Relaxed structures from a DFT study of an adlayer of CH3 on N/Ti-terminated TiN(100)

They can include metastable forms and reference structures, such as a clean host or a free molecule. Learned potentials proposed many of the starting structures, and made any amorphous part.

A slab (C12H36N48Ti48), relaxed in rev-vdW-DF2 with the first 48 atoms held:
144
Lattice="10.7848 0 0 -4.148 9.9552 0 0 0 22.5" pbc="T T F"
N 0.01 0 6
Ti 2.084 0.415 6
N 4.158 0.83 6
Ti 6.232 1.244 6
N 8.306 1.659 6
Ti -0.405 2.074 6
N 1.669 2.489 6
Ti 3.743 2.904 6
N 5.817 3.318 6
Ti 7.891 3.733 6
N -0.82 4.148 6
Ti 1.254 4.563 6
N 3.328 4.978 6
Ti 5.402 5.392 6
N 7.476 5.807 6
Ti -1.234 6.222 6
N 0.84 6.637 6
Ti 2.914 7.052 6
N 4.988 7.466 6
Ti 7.062 7.881 6
N -1.649 8.296 6
Ti 0.425 8.711 6
N 2.499 9.126 6
Ti 4.573 9.54 6
Ti 0.01 0 8.115
N 2.084 0.415 8.115
Ti 4.158 0.83 8.115
N 6.232 1.244 8.115
Ti 8.306 1.659 8.115
N -0.405 2.074 8.115
Ti 1.669 2.489 8.115
N 3.743 2.904 8.115
Ti 5.817 3.318 8.115
N 7.891 3.733 8.115
Ti -0.82 4.148 8.115
N 1.254 4.563 8.115
Ti 3.328 4.978 8.115
N 5.402 5.392 8.115
Ti 7.476 5.807 8.115
N -1.234 6.222 8.115
Ti 0.84 6.637 8.115
N 2.914 7.052 8.115
Ti 4.988 7.466 8.115
N 7.062 7.881 8.115
Ti -1.649 8.296 8.115
N 0.425 8.711 8.115
Ti 2.499 9.126 8.115
N 4.573 9.54 8.115
N 0.011 0 10.246
Ti 2.084 0.415 10.229
N 4.157 0.831 10.246
Ti 6.232 1.245 10.229
N 8.307 1.659 10.246
Ti -0.405 2.074 10.229
N 1.668 2.49 10.246
Ti 3.743 2.904 10.229
N 5.819 3.318 10.246
Ti 7.891 3.734 10.229
N -0.821 4.149 10.246
Ti 1.255 4.563 10.229
N 3.33 4.977 10.246
Ti 5.402 5.393 10.229
N 7.475 5.809 10.246
Ti -1.234 6.222 10.229
N 0.841 6.636 10.246
Ti 2.914 7.052 10.229
N 4.987 7.468 10.246
Ti 7.062 7.882 10.229
N -1.648 8.296 10.246
Ti 0.425 8.711 10.229
N 2.498 9.127 10.246
Ti 4.573 9.541 10.229
N 2.084 0.415 12.312
N 6.232 1.245 12.311
N -0.405 2.075 12.311
N 3.744 2.904 12.311
N 7.891 3.734 12.312
N 1.255 4.563 12.311
N 5.402 5.393 12.311
N -1.234 6.222 12.311
N 2.914 7.052 12.311
N 7.062 7.882 12.311
N 0.425 8.711 12.311
N 4.573 9.541 12.312
Ti 4.134 0.847 12.544
Ti 8.33 1.644 12.544
Ti 1.646 2.506 12.544
Ti 5.841 3.303 12.544
Ti -0.843 4.165 12.544
Ti 3.353 4.963 12.544
Ti 7.453 5.824 12.543
Ti 0.864 6.622 12.544
Ti 4.964 7.483 12.544
Ti -1.625 8.281 12.543
Ti 2.475 9.143 12.544
Ti -4.114 9.94 12.544
C 3.915 0.992 14.631
C 8.552 1.498 14.631
C 1.426 2.651 14.631
C 6.062 3.155 14.631
C -1.062 4.311 14.631
C 3.573 4.814 14.631
C 7.233 5.968 14.631
C 1.085 6.475 14.631
C 4.745 7.63 14.631
C -1.404 8.133 14.631
C 2.256 9.288 14.631
C -3.893 9.792 14.631
H 1.224 0.26 14.891
H 6.422 0.391 14.891
H 8.532 0.439 14.888
H 2.945 0.569 14.888
H 9.523 1.918 14.89
H 3.931 2.051 14.89
H 6.046 2.096 14.887
H 0.455 2.229 14.888
H 7.032 3.579 14.891
H 1.443 3.709 14.891
H 3.557 3.756 14.887
H 8.753 3.887 14.888
H 4.543 5.237 14.89
H -1.047 5.37 14.89
H 1.067 5.416 14.887
H 6.261 5.548 14.888
H 2.057 6.896 14.891
H 7.252 7.027 14.891
H -1.42 7.074 14.888
H 3.775 7.204 14.887
H -0.434 8.556 14.89
H 4.759 8.688 14.891
H 6.875 8.733 14.887
H 1.284 8.866 14.887
H 10.29 0.333 15.241
H 4.663 0.494 15.241
H 7.804 1.997 15.241
H 2.173 2.151 15.241
H 5.313 3.652 15.242
H -0.314 3.814 15.242
H 2.824 5.311 15.242
H 7.978 5.466 15.241
H 0.338 6.973 15.242
H 5.494 7.133 15.242
H -2.153 8.63 15.241
H 3.001 8.786 15.242

A slab (C12H36N48Ti48), relaxed in rev-vdW-DF2 with the first 48 atoms held:
144
Lattice="10.7848 0 0 -4.148 9.9552 0 0 0 22.5" pbc="T T F"
N 0.01 0 6
Ti 2.084 0.415 6
N 4.158 0.83 6
Ti 6.232 1.244 6
N 8.306 1.659 6
Ti -0.405 2.074 6
N 1.669 2.489 6
Ti 3.743 2.904 6
N 5.817 3.318 6
Ti 7.891 3.733 6
N -0.82 4.148 6
Ti 1.254 4.563 6
N 3.328 4.978 6
Ti 5.402 5.392 6
N 7.476 5.807 6
Ti -1.234 6.222 6
N 0.84 6.637 6
Ti 2.914 7.052 6
N 4.988 7.466 6
Ti 7.062 7.881 6
N -1.649 8.296 6
Ti 0.425 8.711 6
N 2.499 9.126 6
Ti 4.573 9.54 6
Ti 0.01 0 8.115
N 2.084 0.415 8.115
Ti 4.158 0.83 8.115
N 6.232 1.244 8.115
Ti 8.306 1.659 8.115
N -0.405 2.074 8.115
Ti 1.669 2.489 8.115
N 3.743 2.904 8.115
Ti 5.817 3.318 8.115
N 7.891 3.733 8.115
Ti -0.82 4.148 8.115
N 1.254 4.563 8.115
Ti 3.328 4.978 8.115
N 5.402 5.392 8.115
Ti 7.476 5.807 8.115
N -1.234 6.222 8.115
Ti 0.84 6.637 8.115
N 2.914 7.052 8.115
Ti 4.988 7.466 8.115
N 7.062 7.881 8.115
Ti -1.649 8.296 8.115
N 0.425 8.711 8.115
Ti 2.499 9.126 8.115
N 4.573 9.54 8.115
Ti 2.094 0.389 10.228
Ti -0.401 2.078 10.221
Ti 3.766 2.903 10.223
N 5.828 3.306 10.249
N -0.818 4.144 10.211
Ti 1.233 4.563 10.24
N 3.327 4.97 10.232
Ti 5.412 5.367 10.228
Ti 2.917 7.055 10.221
Ti 7.085 7.88 10.223
N -1.638 8.284 10.249
N 2.501 9.122 10.211
Ti 4.551 9.54 10.24
N -4.14 9.948 10.232
N 4.159 0.83 10.258
Ti 6.225 1.221 10.268
N 8.306 1.663 10.283
N 1.67 2.491 10.256
Ti 7.905 3.752 10.258
N 7.477 5.808 10.257
Ti -1.241 6.198 10.268
N 0.84 6.641 10.283
N 4.989 7.468 10.256
Ti 0.439 8.729 10.258
N -0.384 2.017 12.218
N 2.934 6.995 12.218
N 2.07 0.39 12.303
N 3.748 2.905 12.308
N 7.888 3.769 12.297
N 1.252 4.596 12.303
N 5.389 5.367 12.303
N 7.067 7.882 12.308
N 0.422 8.747 12.297
N 4.571 9.573 12.303
N 6.242 1.221 12.361
Ti 8.35 1.674 12.374
Ti 1.632 2.498 12.371
N -1.224 6.197 12.361
Ti 0.883 6.651 12.374
Ti 4.951 7.476 12.372
Ti 4.172 0.817 12.493
Ti 3.347 4.948 12.497
Ti 7.491 5.793 12.492
Ti -4.119 9.926 12.498
Ti 5.812 3.308 12.568
Ti -1.655 8.286 12.567
Ti -0.733 3.978 13.042
Ti 2.585 8.956 13.039
H 1.839 1.966 14.305
H 5.164 6.947 14.305
H 7.824 2.029 14.361
C 8.775 2.595 14.425
C 1.062 2.759 14.433
H 0.364 7 14.361
C 1.311 7.573 14.425
C 4.384 7.738 14.434
C 3.807 0.982 14.619
C 3.284 4.91 14.622
C 7.128 5.956 14.618
C 6.603 9.887 14.622
C 5.873 3.203 14.679
C -1.592 8.18 14.678
H 8.425 3.561 14.79
H 0.956 8.538 14.789
H 2.821 0.587 14.872
H 3.853 2.026 14.932
H 3.255 3.86 14.919
H 6.142 5.562 14.87
H 7.173 7.001 14.93
H 6.574 8.836 14.92
H 9.857 0.412 15.028
H 5.972 2.165 14.998
H 0.282 2.273 15
H 1.516 3.546 15.019
C -0.428 4.821 15.02
H 2.39 5.391 15.028
H -1.49 7.142 14.995
H 3.604 7.248 14.999
H 4.834 8.526 15.019
C 2.889 9.8 15.017
H 0.846 0.381 15.091
H 6.274 0.616 15.139
H 4.968 3.591 15.14
H 6.703 3.755 15.109
H 4.163 5.36 15.091
H -1.189 5.595 15.141
H -2.5 8.564 15.139
H -0.765 8.735 15.109
H 8.019 0.302 15.152
H 4.528 0.429 15.235
H 9.366 2.113 15.202
H 0.555 5.275 15.156
H 7.848 5.405 15.236
H 1.904 7.094 15.204
H -0.562 4.091 15.826
H 2.759 9.067 15.821

A slab (C12H36N48Ti48), relaxed in rev-vdW-DF2 with the first 48 atoms held:
144
Lattice="10.7848 0 0 -4.148 9.9552 0 0 0 22.5" pbc="T T F"
N 0.01 0 6
Ti 2.084 0.415 6
N 4.158 0.83 6
Ti 6.232 1.244 6
N 8.306 1.659 6
Ti -0.405 2.074 6
N 1.669 2.489 6
Ti 3.743 2.904 6
N 5.817 3.318 6
Ti 7.891 3.733 6
N -0.82 4.148 6
Ti 1.254 4.563 6
N 3.328 4.978 6
Ti 5.402 5.392 6
N 7.476 5.807 6
Ti -1.234 6.222 6
N 0.84 6.637 6
Ti 2.914 7.052 6
N 4.988 7.466 6
Ti 7.062 7.881 6
N -1.649 8.296 6
Ti 0.425 8.711 6
N 2.499 9.126 6
Ti 4.573 9.54 6
Ti 0.01 0 8.115
N 2.084 0.415 8.115
Ti 4.158 0.83 8.115
N 6.232 1.244 8.115
Ti 8.306 1.659 8.115
N -0.405 2.074 8.115
Ti 1.669 2.489 8.115
N 3.743 2.904 8.115
Ti 5.817 3.318 8.115
N 7.891 3.733 8.115
Ti -0.82 4.148 8.115
N 1.254 4.563 8.115
Ti 3.328 4.978 8.115
N 5.402 5.392 8.115
Ti 7.476 5.807 8.115
N -1.234 6.222 8.115
Ti 0.84 6.637 8.115
N 2.914 7.052 8.115
Ti 4.988 7.466 8.115
N 7.062 7.881 8.115
Ti -1.649 8.296 8.115
N 0.425 8.711 8.115
Ti 2.499 9.126 8.115
N 4.573 9.54 8.115
Ti 6.236 1.253 10.209
Ti -0.381 2.057 10.225
N 1.678 2.483 10.248
Ti 3.759 2.928 10.238
N 5.815 3.311 10.2
Ti 7.874 3.697 10.194
N -0.818 4.137 10.23
Ti 1.265 4.537 10.217
Ti 5.376 5.361 10.245
N 7.469 5.801 10.235
Ti -1.226 6.231 10.221
Ti 2.938 7.062 10.215
Ti 7.093 7.906 10.193
N -1.65 8.298 10.242
Ti 0.399 8.731 10.22
N 2.502 9.126 10.231
Ti 4.597 9.519 10.243
Ti 2.069 0.397 10.279
N 4.157 0.845 10.275
N 8.311 1.649 10.255
N 3.32 4.984 10.257
N 0.841 6.643 10.259
N 5.012 7.457 10.271
N -4.13 9.939 10.294
N 6.242 1.211 12.221
Ti 7.464 5.667 12.194
N -1.254 6.175 12.225
N -0.404 2.084 12.346
N 3.748 2.953 12.299
N 7.873 3.744 12.276
N 1.224 4.555 12.299
N 5.408 5.361 12.349
Ti 0.825 6.637 12.32
N 2.91 7.065 12.325
N 0.451 8.779 12.278
N 4.563 9.523 12.317
N 2.101 0.44 12.351
Ti 4.217 0.913 12.364
Ti 8.248 1.688 12.365
Ti 0.004 0.083 12.537
Ti -0.79 4.139 12.48
Ti 3.331 4.966 12.475
Ti 2.508 9.12 12.494
Ti 1.67 2.499 12.559
Ti 4.891 7.46 12.551
N 7.167 7.851 12.68
Ti -1.381 8.262 12.913
Ti 5.881 3.161 13.049
C 7.499 7.226 13.974
H 7.061 6.205 14.136
H -2.197 7.051 14.182
H 8.462 1.243 14.319
H 0.811 6.195 14.293
H 3.664 1.271 14.362
C 7.645 1.994 14.438
C 0.077 7.027 14.415
C 4.607 1.845 14.454
C -0.961 4.235 14.616
C 2.857 5.159 14.588
C 2.404 9.111 14.617
C 10.387 0.236 14.659
C 1.661 2.438 14.68
C 4.884 7.358 14.687
H 4.237 2.816 14.79
H 1.882 4.722 14.803
H 7.129 7.774 14.842
H 2.811 6.213 14.854
H 2.292 8.075 14.945
C -1.35 9.092 14.936
H 5.237 9.822 14.886
H -0.342 1.275 14.991
H 6.896 1.471 15.016
H 8.063 2.808 15.013
H -1.065 3.219 15.008
C 6.164 4.099 14.989
H -1.825 4.82 14.967
H 5.259 6.396 15.042
H -0.694 6.551 15.02
H 0.571 7.784 15.008
H 1.537 9.662 14.991
H -2.091 9.887 14.958
H 1.693 1.422 15.069
H 0.751 2.895 15.069
H 2.5 2.967 15.12
H -0.065 4.657 15.082
H 7.103 4.658 15.097
H 5.322 4.787 15.086
H 3.879 7.461 15.078
H 3.308 9.502 15.095
H 5.461 8.138 15.18
H -0.381 9.506 15.223
H 5.169 1.383 15.266
H 3.576 4.692 15.275
H -3.846 9.62 15.286
H -1.611 8.356 15.708
H 6.123 3.393 15.827

A slab (C12H36N48Ti48), relaxed in rev-vdW-DF2 with the first 48 atoms held:
144
Lattice="10.7848 0 0 -4.148 9.9552 0 0 0 22.5" pbc="T T F"
N 0.01 0 6
Ti 2.084 0.415 6
N 4.158 0.83 6
Ti 6.232 1.244 6
N 8.306 1.659 6
Ti -0.405 2.074 6
N 1.669 2.489 6
Ti 3.743 2.904 6
N 5.817 3.318 6
Ti 7.891 3.733 6
N -0.82 4.148 6
Ti 1.254 4.563 6
N 3.328 4.978 6
Ti 5.402 5.392 6
N 7.476 5.807 6
Ti -1.234 6.222 6
N 0.84 6.637 6
Ti 2.914 7.052 6
N 4.988 7.466 6
Ti 7.062 7.881 6
N -1.649 8.296 6
Ti 0.425 8.711 6
N 2.499 9.126 6
Ti 4.573 9.54 6
Ti 0.01 0 8.115
N 2.084 0.415 8.115
Ti 4.158 0.83 8.115
N 6.232 1.244 8.115
Ti 8.306 1.659 8.115
N -0.405 2.074 8.115
Ti 1.669 2.489 8.115
N 3.743 2.904 8.115
Ti 5.817 3.318 8.115
N 7.891 3.733 8.115
Ti -0.82 4.148 8.115
N 1.254 4.563 8.115
Ti 3.328 4.978 8.115
N 5.402 5.392 8.115
Ti 7.476 5.807 8.115
N -1.234 6.222 8.115
Ti 0.84 6.637 8.115
N 2.914 7.052 8.115
Ti 4.988 7.466 8.115
N 7.062 7.881 8.115
Ti -1.649 8.296 8.115
N 0.425 8.711 8.115
Ti 2.499 9.126 8.115
N 4.573 9.54 8.115
Ti 6.236 1.248 10.221
Ti -0.382 2.073 10.223
N 1.68 2.477 10.248
N 5.819 3.315 10.211
Ti 7.87 3.732 10.241
N -0.822 4.14 10.232
Ti 1.264 4.538 10.227
Ti -1.231 6.226 10.221
Ti 2.937 7.051 10.223
N 4.999 7.454 10.248
N -1.647 8.293 10.211
Ti 0.404 8.71 10.241
N 2.497 9.118 10.232
Ti 4.583 9.515 10.227
N 0.011 0.001 10.258
Ti 2.077 0.391 10.268
N 4.159 0.834 10.284
N 8.307 1.661 10.256
Ti 3.757 2.922 10.258
N 3.329 4.978 10.258
Ti 5.395 5.368 10.268
N 7.477 5.812 10.283
N 0.841 6.639 10.256
Ti 7.075 7.9 10.258
N 6.253 1.188 12.219
N -1.213 6.165 12.219
N -0.399 2.075 12.308
N 3.741 2.94 12.297
N 7.889 3.766 12.304
N 1.24 4.538 12.302
N 2.92 7.053 12.308
N 7.059 7.918 12.297
N 0.423 8.744 12.304
N 4.559 9.515 12.303
N 2.094 0.392 12.361
Ti 4.203 0.846 12.374
Ti 8.268 1.669 12.373
N 5.413 5.368 12.361
Ti 7.521 5.824 12.374
Ti 0.802 6.646 12.373
Ti -0.802 4.118 12.497
Ti 3.342 4.964 12.492
Ti 2.517 9.095 12.497
Ti -4.124 9.942 12.492
Ti 1.663 2.478 12.569
Ti 4.982 7.456 12.568
Ti 5.904 3.152 13.042
Ti -1.562 8.13 13.041
H 8.487 1.145 14.308
H 1.018 6.122 14.307
H 3.684 1.199 14.361
C 4.631 1.771 14.426
C 7.703 1.932 14.435
H 7.005 6.173 14.361
C 7.95 6.749 14.426
C 0.237 6.911 14.435
C 10.449 0.153 14.619
C -0.865 4.082 14.621
C 2.981 5.131 14.618
C 2.456 9.059 14.621
C 1.726 2.378 14.679
C 5.045 7.353 14.678
H 4.276 2.735 14.79
H -3.193 7.712 14.792
H -0.288 1.198 14.931
H -0.894 3.032 14.921
H 1.993 4.739 14.871
H 3.029 6.176 14.93
H 2.425 8.009 14.922
H 5.314 9.716 14.871
H 1.827 1.341 14.997
H 6.927 1.44 15.002
H 8.153 2.722 15.019
C 6.209 3.995 15.02
H -1.759 4.564 15.026
H 5.15 6.315 14.994
H -0.539 6.42 15.004
H 0.689 7.701 15.018
C -1.256 8.975 15.017
H 1.565 9.544 15.028
H 0.82 2.765 15.139
H 2.555 2.932 15.112
H 0.015 4.532 15.088
H 5.446 4.766 15.146
H 4.137 7.736 15.139
H 5.871 7.909 15.111
H 3.339 9.508 15.086
H -2.017 9.748 15.14
H 5.223 1.291 15.204
H 7.191 4.453 15.156
H 3.7 4.578 15.236
H -2.241 6.27 15.203
H -0.273 9.43 15.153
H -3.765 9.556 15.237
H 6.08 3.262 15.824
H -1.389 8.244 15.823

A slab (C13H39N48Ti48), relaxed in rev-vdW-DF2 with the first 48 atoms held:
148
Lattice="10.7848 0 0 -4.148 9.9552 0 0 0 22.5" pbc="T T F"
N 0.01 0 6
Ti 2.084 0.415 6
N 4.158 0.83 6
Ti 6.232 1.244 6
N 8.306 1.659 6
Ti -0.405 2.074 6
N 1.669 2.489 6
Ti 3.743 2.904 6
N 5.817 3.318 6
Ti 7.891 3.733 6
N -0.82 4.148 6
Ti 1.254 4.563 6
N 3.328 4.978 6
Ti 5.402 5.392 6
N 7.476 5.807 6
Ti -1.234 6.222 6
N 0.84 6.637 6
Ti 2.914 7.052 6
N 4.988 7.466 6
Ti 7.062 7.881 6
N -1.649 8.296 6
Ti 0.425 8.711 6
N 2.499 9.126 6
Ti 4.573 9.54 6
Ti 0.01 0 8.115
N 2.084 0.415 8.115
Ti 4.158 0.83 8.115
N 6.232 1.244 8.115
Ti 8.306 1.659 8.115
N -0.405 2.074 8.115
Ti 1.669 2.489 8.115
N 3.743 2.904 8.115
Ti 5.817 3.318 8.115
N 7.891 3.733 8.115
Ti -0.82 4.148 8.115
N 1.254 4.563 8.115
Ti 3.328 4.978 8.115
N 5.402 5.392 8.115
Ti 7.476 5.807 8.115
N -1.234 6.222 8.115
Ti 0.84 6.637 8.115
N 2.914 7.052 8.115
Ti 4.988 7.466 8.115
N 7.062 7.881 8.115
Ti -1.649 8.296 8.115
N 0.425 8.711 8.115
Ti 2.499 9.126 8.115
N 4.573 9.54 8.115
Ti 2.075 0.393 10.129
Ti 7.093 7.852 10.113
Ti 6.255 1.257 10.226
Ti -0.427 2.059 10.192
N 1.673 2.484 10.229
Ti 3.738 2.994 10.2
Ti 7.874 3.754 10.234
Ti 5.404 5.376 10.23
N 7.485 5.807 10.24
Ti -1.24 6.205 10.218
Ti 2.909 7.037 10.227
N 5.008 7.462 10.225
N -1.632 8.279 10.242
Ti 0.444 8.677 10.189
Ti 4.573 9.536 10.213
N -4.128 9.938 10.233
N 4.15 0.839 10.252
N 8.311 1.651 10.285
N 5.798 3.321 10.268
N -0.82 4.129 10.276
Ti 1.253 4.589 10.261
N 3.33 4.996 10.262
N 0.837 6.637 10.287
N 2.507 9.138 10.253
Ti 4.172 0.773 12.229
Ti 1.677 2.418 12.215
N 1.225 4.551 12.246
Ti 5.185 7.414 12.223
N 0.441 8.735 12.21
N 6.202 1.249 12.317
N 5.427 5.411 12.322
N -1.262 6.177 12.268
N 2.936 7.166 12.275
Ti -1.603 8.259 12.325
Ti -3.921 9.824 12.25
Ti 8.172 1.746 12.441
N -0.406 2.015 12.44
N 7.882 3.733 12.376
N 4.686 9.519 12.437
N 3.7 2.936 12.514
Ti 5.833 3.384 12.466
Ti -0.829 4.24 12.476
Ti 2.4 9.155 12.526
Ti 7.491 5.792 12.575
Ti 0.759 6.688 12.626
Ti 3.245 5.328 12.832
N 2.255 0.41 13.128
N 7.097 7.916 13.236
C -0.036 1.686 13.812
C 4.441 8.999 13.769
C 3.183 3.189 13.864
H 2.072 3.253 13.974
H 4.629 7.915 13.97
H -0.015 0.599 14.074
H 0.94 2.072 14.132
H 3.374 9.092 14.168
H 3.525 4.16 14.319
H 0.687 5.745 14.338
H -1.16 8.326 14.302
C -0.518 7.436 14.364
H -0.708 2.096 14.547
C 1.783 5.869 14.46
C 2.491 0.483 14.608
C 8.154 1.61 14.634
H 3.542 2.502 14.624
C 5.688 3.116 14.644
H -1.163 6.611 14.637
H 4.996 9.505 14.556
C 7.598 5.396 14.715
H 5.27 6.042 14.703
C 7.028 8.11 14.717
C 1.693 9.334 14.696
H 0.615 9.435 14.667
C -0.519 4.16 14.751
H 7.974 4.387 14.832
C 4.193 5.995 14.839
H 3.551 0.67 14.852
H 7.142 1.368 14.92
H 5.325 2.106 14.9
H 8.286 2.653 14.919
H 0.48 3.794 15.029
H 6.831 9.153 15.012
H 1.936 1.275 15.138
H 6.665 3.216 15.097
H 1.959 5.018 15.119
H 1.944 6.763 15.058
H -1.915 9.522 15.145
H 5.073 3.847 15.168
H 6.626 5.416 15.213
H 3.811 6.962 15.188
H 6.245 7.508 15.194
H 0.13 7.685 15.204
H -2.822 7.833 15.214
H 6.233 0.219 15.271
H 8.811 1.026 15.292
H -1.225 3.528 15.296
H -0.629 5.122 15.26
H 8.249 6.04 15.311
H 1.907 8.446 15.31
H 4.012 5.323 15.695

A slab (C13H39N48Ti48), relaxed in rev-vdW-DF2 with the first 48 atoms held:
148
Lattice="10.7848 0 0 -4.148 9.9552 0 0 0 22.5" pbc="T T F"
N 0.01 0 6
Ti 2.084 0.415 6
N 4.158 0.83 6
Ti 6.232 1.244 6
N 8.306 1.659 6
Ti -0.405 2.074 6
N 1.669 2.489 6
Ti 3.743 2.904 6
N 5.817 3.318 6
Ti 7.891 3.733 6
N -0.82 4.148 6
Ti 1.254 4.563 6
N 3.328 4.978 6
Ti 5.402 5.392 6
N 7.476 5.807 6
Ti -1.234 6.222 6
N 0.84 6.637 6
Ti 2.914 7.052 6
N 4.988 7.466 6
Ti 7.062 7.881 6
N -1.649 8.296 6
Ti 0.425 8.711 6
N 2.499 9.126 6
Ti 4.573 9.54 6
Ti 0.01 0 8.115
N 2.084 0.415 8.115
Ti 4.158 0.83 8.115
N 6.232 1.244 8.115
Ti 8.306 1.659 8.115
N -0.405 2.074 8.115
Ti 1.669 2.489 8.115
N 3.743 2.904 8.115
Ti 5.817 3.318 8.115
N 7.891 3.733 8.115
Ti -0.82 4.148 8.115
N 1.254 4.563 8.115
Ti 3.328 4.978 8.115
N 5.402 5.392 8.115
Ti 7.476 5.807 8.115
N -1.234 6.222 8.115
Ti 0.84 6.637 8.115
N 2.914 7.052 8.115
Ti 4.988 7.466 8.115
N 7.062 7.881 8.115
Ti -1.649 8.296 8.115
N 0.425 8.711 8.115
Ti 2.499 9.126 8.115
N 4.573 9.54 8.115
Ti 2.06 0.415 10.154
N 4.158 0.843 10.214
Ti 6.249 1.293 10.179
Ti -0.441 2.076 10.214
N 1.662 2.501 10.234
Ti 3.734 2.98 10.192
N 3.33 4.972 10.238
Ti 5.412 5.341 10.217
Ti -1.224 6.194 10.215
Ti 2.903 6.987 10.177
N 4.998 7.459 10.188
Ti 7.096 7.866 10.171
N -1.645 8.284 10.242
Ti 0.413 8.671 10.161
N 2.501 9.128 10.196
Ti 4.594 9.574 10.208
N 8.302 1.653 10.311
N 5.802 3.301 10.282
Ti 7.883 3.72 10.256
N -0.817 4.136 10.269
Ti 1.259 4.588 10.263
N 7.483 5.809 10.256
N 0.838 6.632 10.266
N -4.136 9.944 10.279
Ti 4.989 7.353 12.121
Ti 2.436 9.081 12.138
Ti 4.036 0.766 12.191
Ti 1.698 2.41 12.238
N 2.903 7.113 12.247
N 0.466 8.731 12.181
Ti 0.252 0.034 12.31
N 1.25 4.555 12.266
N 5.397 5.407 12.335
N -1.216 6.224 12.295
Ti -1.506 8.291 12.3
N 7.897 3.738 12.408
Ti 8.225 1.738 12.473
N -0.451 2.09 12.457
N 3.722 2.925 12.534
Ti 5.838 3.444 12.478
Ti -0.819 4.264 12.468
Ti 7.504 5.729 12.454
N 7.071 7.873 12.518
N 4.625 9.499 12.498
Ti 0.809 6.692 12.649
N 6.134 1.179 12.658
Ti 3.249 5.293 12.884
N 2.226 0.397 13.278
C -0.015 1.856 13.824
C 4.316 8.895 13.797
C 3.281 3.145 13.916
H 4.549 7.815 13.94
C 5.617 0.704 13.953
C 7.037 8.206 13.951
H 4.504 0.68 14.064
H 0.957 2.291 14.108
H 2.177 3.247 14.053
H 3.242 8.866 14.097
H 0.008 0.796 14.155
H 6.712 9.249 14.176
H 1.73 9.615 14.214
H 3.695 4.085 14.376
H 0.692 5.73 14.389
H -1.029 8.444 14.394
H -0.683 2.294 14.548
C 1.782 5.874 14.509
H 6.324 7.616 14.531
C -0.2 7.725 14.464
H -2.788 8.085 14.458
H 3.622 2.401 14.634
C 7.697 5.759 14.647
H 4.807 9.373 14.643
C 5.881 3.45 14.682
C -0.629 4.279 14.722
C 2.272 0.462 14.786
H 5.922 1.335 14.781
H 5.284 6.138 14.769
C 8.297 1.432 14.881
H 6.898 3.141 14.902
H 7.914 4.74 14.947
C 4.208 6.023 14.903
H -2.23 6.372 14.933
H 0.622 8.324 14.88
H -1.439 3.678 15.148
H 0.316 3.891 15.128
H 5.795 4.464 15.051
H 2.007 4.982 15.1
H 3.272 0.274 15.204
H 1.961 1.428 15.207
H -0.777 5.257 15.183
H 1.932 6.735 15.164
H -0.505 7.015 15.239
H 7.469 0.862 15.32
H 9.181 0.931 15.312
H 5.223 2.85 15.326
H 6.866 6.076 15.287
H 3.783 6.957 15.291
H -2.518 9.68 15.29
H 8.274 2.393 15.411
H 4.072 5.305 15.729
